Relaxed structures: Fm-3m Al(111) on R-3m MgCN2(01-12)

15 cells of Al(111) on 6 of MgCN2(01-12), with [10-1] along [4-1-3-1]; the film is strained by −1.0% and −3.2% in the plane and +1.8% along its normal. The learned potential PET-MAD placed the film on the substrate, for up to three pairs of terminations. DFT then relaxed up to 6 Å on each side of the interface, with the rest of the substrate held and the rest of the film rigid, and the same atoms of each slab alone.

The interface (Al90C42Mg42N84), relaxed in r2SCAN+rVV10:
258
Lattice="6.4857 5.0642 0 -6.4857 10.1284 0 0 0 44.8" pbc="T T F"
N 1.62 2.479 6.874
N -1.623 7.543 6.874
N 1.62 7.543 6.874
N 4.863 7.543 6.874
N -1.623 12.607 6.874
N 1.62 12.607 6.874
C 1.621 1.314 7.2
C -1.621 6.379 7.2
C 1.622 6.379 7.2
C 4.864 6.379 7.2
C -1.621 11.443 7.2
C 1.621 11.443 7.2
Mg -0.001 3.781 7.314
Mg 3.241 3.781 7.314
Mg -3.244 8.845 7.314
Mg -0.001 8.845 7.314
Mg 3.241 8.845 7.314
Mg -0.001 13.909 7.314
N -1.622 5.197 7.567
N 1.621 5.197 7.567
N 4.864 5.197 7.567
N -4.865 10.261 7.567
N -1.622 10.261 7.567
N 1.621 10.261 7.567
N -0.001 3.556 9.446
N 3.242 3.556 9.446
N -3.244 8.62 9.446
N -0.001 8.62 9.446
N 3.242 8.62 9.446
N -0.001 13.684 9.446
Mg -1.623 4.945 9.809
Mg 1.62 4.945 9.809
Mg 4.863 4.945 9.809
Mg -4.866 10.01 9.809
Mg -1.623 10.01 9.809
Mg 1.62 10.01 9.809
C -0.001 2.411 9.859
C -3.244 7.475 9.859
C -0.001 7.475 9.859
C 3.242 7.475 9.859
C -3.244 12.539 9.859
C -0.001 12.539 9.859
N -0.001 1.263 10.272
N -3.244 6.327 10.272
N -0.001 6.327 10.272
N 3.242 6.327 10.272
N -3.243 11.391 10.272
N -0.001 11.391 10.272
N -1.621 4.582 11.991
N 1.621 4.582 11.991
N 4.864 4.582 11.991
N -4.864 9.646 11.991
N -1.621 9.646 11.991
N 1.621 9.646 11.991
Mg 0 0.911 12.444
C -1.621 3.443 12.444
C 1.621 3.443 12.444
Mg -3.243 5.975 12.444
Mg 0 5.975 12.444
Mg 3.243 5.975 12.444
C -4.864 8.507 12.444
C -1.621 8.507 12.444
C 1.621 8.507 12.444
Mg -3.243 11.039 12.444
Mg 0 11.039 12.444
C -1.621 13.572 12.444
N 1.621 2.304 12.897
N -1.621 7.369 12.897
N 1.621 7.369 12.897
N 4.864 7.369 12.897
N -1.621 12.433 12.897
N 1.621 12.433 12.897
N 0 0.556 14.6
N -3.243 5.62 14.6
N 0 5.62 14.6
N 3.243 5.62 14.6
N -3.243 10.684 14.6
N 0 10.684 14.6
Mg 1.621 1.949 15.053
C 0 4.481 15.053
C 3.243 4.481 15.053
Mg -1.621 7.013 15.053
Mg 1.621 7.013 15.053
Mg 4.864 7.013 15.053
C -3.243 9.546 15.053
C 0 9.546 15.053
C 3.243 9.546 15.053
Mg -1.621 12.078 15.053
Mg 1.621 12.078 15.053
C 0 14.61 15.053
N 0 3.343 15.506
N 3.243 3.343 15.506
N -3.243 8.407 15.506
N 0 8.407 15.506
N 3.243 8.407 15.506
N 0 13.471 15.506
N 1.621 1.594 17.21
N -1.621 6.658 17.21
N 1.621 6.658 17.21
N 4.864 6.658 17.21
N -1.621 11.723 17.21
N 1.621 11.723 17.21
Mg 0 2.988 17.663
Mg 3.243 2.988 17.663
C -1.621 5.52 17.663
C 1.621 5.52 17.663
C 4.864 5.52 17.663
Mg -3.243 8.052 17.663
Mg 0 8.052 17.663
Mg 3.243 8.052 17.663
C -4.864 10.584 17.663
C -1.621 10.584 17.663
C 1.621 10.584 17.663
Mg 0 13.116 17.663
N -1.621 4.381 18.116
N 1.621 4.381 18.116
N 4.864 4.381 18.116
N -4.864 9.445 18.116
N -1.621 9.445 18.116
N 1.621 9.445 18.116
N -3.237 7.705 19.838
N 0.006 7.715 19.834
N 3.255 7.723 19.839
N 0.002 12.772 19.837
N 0.008 2.668 19.859
N 3.242 2.662 19.853
C 0.01 1.51 20.255
Mg -1.605 4.047 20.302
Mg 1.631 4.046 20.305
Mg 4.87 4.042 20.289
C -3.239 6.559 20.261
C 0.02 6.578 20.281
C 3.244 6.581 20.273
Mg -4.858 9.097 20.281
Mg -1.615 9.103 20.281
Mg 1.633 9.1 20.26
C -3.239 11.634 20.252
C 0.015 11.623 20.252
N 0.012 0.355 20.648
N -3.236 10.48 20.648
N -3.241 5.413 20.686
N 0.035 5.442 20.731
N 3.232 5.441 20.71
N 0.029 10.474 20.666
N -1.621 3.785 22.532
N -4.846 8.823 22.508
N 1.626 8.763 22.506
N -1.608 8.853 22.496
N -1.589 13.91 22.494
N 1.641 3.825 22.563
Mg 0.028 0.108 22.805
Mg 3.302 5.141 22.849
Mg -3.208 5.194 22.831
C -1.594 7.671 22.847
Mg -3.233 10.235 22.807
Mg -0.011 10.248 22.809
C -1.603 12.723 22.835
C -1.606 2.594 22.861
C 1.642 2.624 22.863
Mg 0.004 5.154 22.881
C -4.855 7.642 22.859
C 1.668 7.661 23.012
N 1.643 1.446 23.137
N -1.579 6.507 23.181
N 4.894 6.488 23.168
N 1.622 11.539 23.2
N -1.619 11.558 23.156
N 1.709 6.543 23.545
Al 1.878 6.562 25.576
Al 2.362 3.907 26.206
Al 4.493 5.593 26.198
Al 4.05 8.262 26.237
Al -3.253 8.622 26.214
Al 1.499 9.26 26.223
Al -5.863 9.62 26.231
Al -1.093 10.316 26.236
Al -3.697 11.331 26.225
Al 1.079 11.971 26.166
Al -1.527 13.004 26.241
Al 0.189 2.193 26.254
Al -0.233 4.892 26.265
Al -2.829 5.914 26.256
Al -0.661 7.592 26.25
Al -0.366 0.731 28.616
Al 1.798 2.416 28.614
Al -0.794 3.426 28.606
Al 3.955 4.116 28.578
Al 1.369 5.135 28.579
Al -1.226 6.139 28.616
Al 3.509 6.801 28.587
Al -3.826 7.146 28.603
Al 0.937 7.807 28.585
Al -1.66 8.84 28.603
Al 3.096 9.5 28.588
Al -4.252 9.848 28.597
Al 0.498 10.526 28.599
Al -2.095 11.54 28.609
Al 0.069 13.221 28.594
Al 1.216 0.977 30.911
Al 3.378 2.665 30.911
Al 0.783 3.677 30.911
Al 5.54 4.353 30.911
Al -1.811 4.69 30.911
Al 2.945 5.366 30.911
Al 0.351 6.378 30.911
Al 5.107 7.054 30.911
Al -2.243 7.391 30.911
Al 2.513 8.066 30.911
Al -4.838 8.404 30.911
Al -0.081 9.079 30.911
Al -2.676 10.092 30.911
Al 2.081 10.767 30.911
Al -0.514 11.78 30.911
Al 0.207 2.215 33.249
Al 2.369 3.903 33.249
Al -0.225 4.915 33.249
Al 4.531 5.591 33.249
Al -2.82 5.928 33.249
Al 1.936 6.603 33.249
Al -0.658 7.616 33.249
Al 4.098 8.291 33.249
Al -3.252 8.629 33.249
Al 1.504 9.304 33.249
Al -5.846 9.642 33.249
Al -1.09 10.317 33.249
Al -3.684 11.33 33.249
Al 1.072 12.005 33.249
Al -1.523 13.018 33.249
Al -0.371 0.735 35.581
Al 1.791 2.423 35.581
Al -0.804 3.436 35.581
Al 3.953 4.111 35.581
Al 1.358 5.124 35.581
Al -1.236 6.137 35.581
Al 3.52 6.812 35.581
Al -3.83 7.15 35.581
Al 0.926 7.825 35.581
Al -1.668 8.838 35.581
Al 3.088 9.513 35.581
Al -4.263 9.851 35.581
Al 0.494 10.526 35.581
Al -2.101 11.539 35.581
Al 0.061 13.227 35.581
Al 1.211 0.95 37.938
Al 3.373 2.639 37.938
Al 0.779 3.651 37.938
Al 5.535 4.327 37.938
Al -1.815 4.664 37.938
Al 2.941 5.339 37.938
Al 0.346 6.352 37.938
Al 5.103 7.027 37.938
Al -2.248 7.365 37.938
Al 2.508 8.04 37.938
Al -4.842 8.378 37.938
Al -0.086 9.053 37.938
Al -2.68 10.066 37.938
Al 2.076 10.741 37.938
Al -0.518 11.754 37.938

The strained slab of Fm-3m Al(111) alone (Al90), relaxed in r2SCAN+rVV10:
90
Lattice="6.4857 5.0642 0 -6.4857 10.1284 0 0 0 25.6" pbc="T T F"
Al 0.433 2.276 6.939
Al 2.595 3.964 6.939
Al 0 4.976 6.94
Al 4.756 5.652 6.939
Al -2.594 5.989 6.939
Al 2.162 6.664 6.939
Al -0.432 7.677 6.94
Al 4.324 8.353 6.939
Al -3.026 8.691 6.939
Al 1.73 9.365 6.939
Al -5.621 9.703 6.94
Al -0.865 10.378 6.94
Al -3.459 11.392 6.94
Al 1.297 12.066 6.94
Al -1.297 13.079 6.94
Al -0.139 0.796 9.321
Al 2.023 2.484 9.322
Al -0.572 3.497 9.322
Al 4.185 4.172 9.322
Al 1.59 5.185 9.322
Al -1.004 6.198 9.322
Al 3.752 6.873 9.322
Al -3.598 7.211 9.322
Al 1.158 7.886 9.321
Al -1.436 8.899 9.322
Al 3.32 9.574 9.322
Al -4.031 9.912 9.322
Al 0.725 10.587 9.322
Al -1.869 11.6 9.322
Al 0.293 13.288 9.322
Al -1.152 2.043 11.63
Al 1.01 3.731 11.63
Al -1.585 4.744 11.63
Al 3.171 5.419 11.63
Al 0.577 6.432 11.63
Al -2.017 7.444 11.63
Al 2.739 8.12 11.63
Al -4.611 8.457 11.63
Al 0.145 9.133 11.63
Al -2.449 10.145 11.63
Al 2.307 10.821 11.63
Al -5.044 11.158 11.63
Al -0.287 11.833 11.63
Al -2.882 12.846 11.63
Al -0.72 14.534 11.63
Al 0.433 2.268 13.968
Al 2.595 3.956 13.968
Al 0.001 4.969 13.968
Al 4.757 5.644 13.968
Al -2.594 5.981 13.968
Al 2.163 6.657 13.968
Al -0.432 7.67 13.968
Al 4.325 8.345 13.968
Al -3.026 8.682 13.968
Al 1.73 9.358 13.968
Al -5.62 9.695 13.968
Al -0.864 10.37 13.968
Al -3.458 11.383 13.968
Al 1.298 12.059 13.968
Al -1.296 13.071 13.968
Al -0.145 0.788 16.3
Al 2.017 2.476 16.3
Al -0.577 3.489 16.3
Al 4.179 4.165 16.3
Al 1.585 5.177 16.3
Al -1.01 6.19 16.3
Al 3.746 6.865 16.3
Al -3.604 7.203 16.3
Al 1.152 7.878 16.3
Al -1.442 8.891 16.3
Al 3.314 9.566 16.3
Al -4.036 9.904 16.3
Al 0.72 10.579 16.3
Al -1.875 11.592 16.3
Al 0.287 13.28 16.3
Al -1.157 2.017 18.657
Al 1.005 3.705 18.657
Al -1.589 4.717 18.657
Al 3.167 5.393 18.657
Al 0.573 6.405 18.657
Al -2.022 7.418 18.657
Al 2.734 8.094 18.657
Al -4.616 8.431 18.657
Al 0.14 9.106 18.657
Al -2.454 10.119 18.657
Al 2.302 10.794 18.657
Al -5.048 11.132 18.657
Al -0.292 11.807 18.657
Al -2.886 12.82 18.657
Al -0.724 14.508 18.657
